NaRhSe2 (R-3m)

NaRhSe2 was built from RbRhSe2 (R-3m; itself a constructed crystal) by replacing Rb by Na.

Structure relaxed by r2SCAN in the program VASP. Also run on that structure: G0W0@HSE06 (VASP).

Computing times, on virtual CPUs of a shared Intel Xeon server
Method | k-points | One run
r2SCAN (VASP) | 9×9×9 | 81 s on 1 CPU
r2SCAN-L (VASP) | 9×9×9 | 60 s on 1 CPU
mBJ (VASP) | 9×9×9 | 3.5 min on 1 CPU
MN15 (VASP) | 5×5×5 | 8.6 min on 4 CPUs
HSE06 (VASP) | 5×5×5 | 7 min on 4 CPUs
G0W0@HSE06 (VASP) | 4×4×4 | 18 min on 16 CPUs
evGW0@r2SCAN (VASP) | 4×4×4 | 8.6 min on 16 CPUs
One run is the wall time to compute the 4-atom cell from scratch, at fixed geometry with those k-points, plus any analysis of its bands, orbitals and charges, which differs between methods.

The G0W0@HSE06 k-mesh misses a band edge, which was reached by a step of 0.47 eV along the r2SCAN bands. A mobility here is the drift mobility that phonons alone allow, with no impurities, defects or alloy disorder; a Hall mobility can be 0.6 to 2 times that. It is from the Boltzmann equation at the r2SCAN geometry, with bands fitted to a separate HSE06 run and spin–orbit coupling added. The phonons and couplings are PBEsol's, as the program for them takes no meta-GGA. The phonons are adjusted to match the speeds of sound and zone-centre vibrations of r2SCAN (VASP), and PBEsol's permittivity is lowered by a rule tuned to measured ones. In tests with r2SCAN the mobility was 0.7 to 1.2 times the highest measured one for the purest crystals (Si, Ge, GaAs and InP). Across 33 crystals this ratio was typically 1.3, as it was with PBEsol, and between 0.8 and 5 in four cases out of five. A change of under about 10% can be numerical.

Property | Method and value
Band gap (eV) | r2SCAN gives 0.88, G0W0@HSE06 gives 1.73
Formation energy (eV/atom) | r2SCAN gives −0.838
Volume per atom (Å³) | r2SCAN gives 20.29
Electron mobility at 300 K (mean over directions), in cm²/(V s) | r2SCAN gives 250

In r2SCAN the gap is indirect; the valence edge is mainly Rh d and Se p; the conduction edge is mainly Rh d. The self-consistent evGW0@r2SCAN in the program VASP gives a band gap of 1.32 eV. MN15 typically makes a semiconductor's gap 1.1 eV too wide. The hybrid MN15 in the program VASP disagrees on the band gap, giving 2.98 eV.

At 0 K, r2SCAN finds no imaginary vibration at the zone centre.

The crystal is trigonal, R-3m (No. 166, hexagonal axes), with a = 3.778 Å, c = 19.695 Å. Its sites are Se 6c (0, 0, 0.2308); Na 3a (0, 0, 0); Rh 3b (0, 0, 1/2).